Relaxed crystal structures

Co2O3 (C2/m), relaxed in r2SCAN+U:
{"group": "C2/m", "cell": {"a": 11.583, "b": 2.939, "c": 5.914, "beta": 104.88}, "sites": [["Co", "4i", 0.104, 0, 0.8147], ["Co", "4i", 0.3395, 0, 0.6689], ["O", "4i", 0.1758, 0, 0.1308], ["O", "4i", 0.4942, 0, 0.2424], ["O", "4i", 0.831, 0, 0.4512]]}

Co11O16 (C2/m), relaxed in r2SCAN+U:
{"group": "C2/m", "cell": {"a": 9.887, "b": 5.675, "c": 9.866, "beta": 110.14}, "sites": [["Co", "2a", 0, 0, 0], ["Co", "4i", 0.1888, 0, 0.5688], ["Co", "4i", 0.2538, 0, 0.253], ["Co", "4i", 0.3108, 0, 0.935], ["Co", "8j", 0.0027, 0.2508, 0.2531], ["O", "4i", 0.1019, 0, 0.8679], ["O", "4i", 0.1233, 0, 0.3601], ["O", "4i", 0.3827, 0, 0.1463], ["O", "4i", 0.3854, 0, 0.6424], ["O", "8j", 0.1188, 0.2213, 0.1332], ["O", "8j", 0.1259, 0.2571, 0.645]]}

Co10AsO16 (P2/m), relaxed in r2SCAN+U:
{"group": "P2/m", "cell": {"a": 5.741, "b": 5.706, "c": 8.073, "beta": 90.37}, "sites": [["Co", "1a", 0, 0, 0], ["Co", "1d", 0.5, 0, 0], ["Co", "2m", 0.2535, 0, 0.3782], ["Co", "2n", 0.2655, 0.5, 0.1209], ["Co", "4o", 0.2461, 0.2506, 0.751], ["As", "1f", 0, 0.5, 0.5], ["O", "2m", 0.0237, 0, 0.7646], ["O", "2m", 0.4683, 0, 0.7624], ["O", "2n", 0.0153, 0.5, 0.7342], ["O", "2n", 0.4525, 0.5, 0.7635], ["O", "4o", 0.2231, 0.2733, 0.5174], ["O", "4o", 0.2483, 0.2194, 0.9868]]}

Co19O20 (P1), relaxed in r2SCAN+U:
{"group": "P1", "cell": {"a": 5.584, "b": 8.514, "c": 10.196, "alpha": 96.98, "beta": 79.37, "gamma": 89.8}, "sites": [["Co", "1a", 0.55, 0.05, 0.85], ["Co", "1a", 0.0896, 0.1001, 0.6965], ["Co", "1a", 0.6401, 0.1496, 0.5482], ["Co", "1a", 0.1942, 0.198, 0.3938], ["Co", "1a", 0.7386, 0.2534, 0.2494], ["Co", "1a", 0.2919, 0.292, 0.096], ["Co", "1a", 0.8341, 0.3534, 0.9472], ["Co", "1a", 0.3825, 0.3989, 0.7979], ["Co", "1a", 0.9337, 0.4482, 0.6493], ["Co", "1a", 0.4865, 0.5013, 0.499], ["Co", "1a", 0.0374, 0.5512, 0.3471], ["Co", "1a", 0.5847, 0.6016, 0.197], ["Co", "1a", 0.13, 0.6484, 0.0438], ["Co", "1a", 0.6863, 0.7037, 0.8997], ["Co", "1a", 0.2286, 0.7488, 0.752], ["Co", "1a", 0.7873, 0.7989, 0.6003], ["Co", "1a", 0.339, 0.8517, 0.4487], ["Co", "1a", 0.8919, 0.8988, 0.2995], ["Co", "1a", 0.4599, 0.9505, 0.1444], ["O", "1a", 0.3585, 0.0697, 0.0213], ["O", "1a", 0.8388, 0.1415, 0.8538], ["O", "1a", 0.4165, 0.1679, 0.727], ["O", "1a", 0.968, 0.2249, 0.569], ["O", "1a", 0.5126, 0.2764, 0.4255], ["O", "1a", 0.0632, 0.3232, 0.2706], ["O", "1a", 0.6118, 0.3767, 0.1236], ["O", "1a", 0.1623, 0.419, 0.9744], ["O", "1a", 0.7038, 0.4784, 0.8222], ["O", "1a", 0.2605, 0.5231, 0.6724], ["O", "1a", 0.812, 0.5749, 0.5237], ["O", "1a", 0.3601, 0.626, 0.3729], ["O", "1a", 0.9098, 0.6743, 0.2232], ["O", "1a", 0.4512, 0.7328, 0.0768], ["O", "1a", 0.0081, 0.7573, 0.9182], ["O", "1a", 0.5551, 0.8345, 0.7761], ["O", "1a", 0.1132, 0.8749, 0.6217], ["O", "1a", 0.665, 0.924, 0.4752], ["O", "1a", 0.2228, 0.972, 0.3149], ["O", "1a", 0.7286, 0.0259, 0.1972]]}

Co19O20 (P-1), relaxed in r2SCAN+U:
{"group": "P-1", "cell": {"a": 5.193, "b": 7.958, "c": 9.944, "alpha": 73.58, "beta": 79.12, "gamma": 96.03}, "sites": [["Co", "2i", 0.545, 0.191, 0.9541], ["Co", "2i", 0.095, 0.3966, 0.9007], ["Co", "2i", 0.644, 0.5958, 0.8494], ["Co", "2i", 0.1899, 0.8051, 0.8062], ["Co", "2i", 0.7526, -0.001, 0.755], ["Co", "2i", 0.288, 0.196, 0.7094], ["Co", "2i", 0.844, 0.4036, 0.6478], ["Co", "2i", 0.3977, 0.6031, 0.5998], ["Co", "2i", 0.9493, 0.8008, 0.5489], ["Co", "1f", 0.5, 0, 0.5], ["O", "2i", 0.3886, 0, 0.8771], ["O", "2i", 0.8919, 0.2118, 0.8234], ["O", "2i", 0.7911, 0.7845, 0.9312], ["O", "2i", 0.4651, 0.3973, 0.7779], ["O", "2i", 0.2729, 0.6069, 0.9746], ["O", "2i", 0.0239, 0.604, 0.7258], ["O", "2i", 0.5754, 0.8015, 0.674], ["O", "2i", 0.124, 0.0006, 0.6306], ["O", "2i", 0.6735, 0.1991, 0.576], ["O", "2i", 0.2254, 0.3978, 0.5285]]}

Co8O2(AsO6)(AsO4)2 (P-1), relaxed in r2SCAN+U:
{"group": "P-1", "cell": {"a": 6.004, "b": 6.076, "c": 9.863, "alpha": 91.5, "beta": 71.63, "gamma": 120.18}, "sites": [["Co", "1e", 0.5, 0.5, 0], ["Co", "1d", 0.5, 0, 0], ["Co", "2i", 0.9865, 0.7224, 0.2496], ["Co", "2i", 0.9874, 0.2421, 0.2634], ["Co", "2i", 0.4949, 0.7499, 0.2672], ["As", "1a", 0, 0, 0], ["As", "2i", 0.3781, 0.1918, 0.4211], ["O", "2i", 0.277, 0.6189, 0.1281], ["O", "2i", 0.7743, 0.0953, 0.1199], ["O", "2i", 0.7756, 0.6792, 0.1136], ["O", "2i", 0.2214, 0.11, 0.1134], ["O", "2i", 0.2651, 0.3666, 0.3684], ["O", "2i", 0.2573, 0.9015, 0.3657], ["O", "2i", 0.726, 0.3625, 0.3676], ["O", "2i", 0.7435, 0.8668, 0.3924]]}

CoAsO4 (P3121), relaxed in HSE06:
{"group": "P3_121", "cell": {"a": 5.226, "c": 11.34}, "sites": [["Co", "3a", 0.4558, 0, "1/3"], ["As", "3b", 0.4673, 0, "5/6"], ["O", "6c", 0.3953, 0.3, 0.3844], ["O", "6c", 0.4249, 0.2843, 0.8751]]}
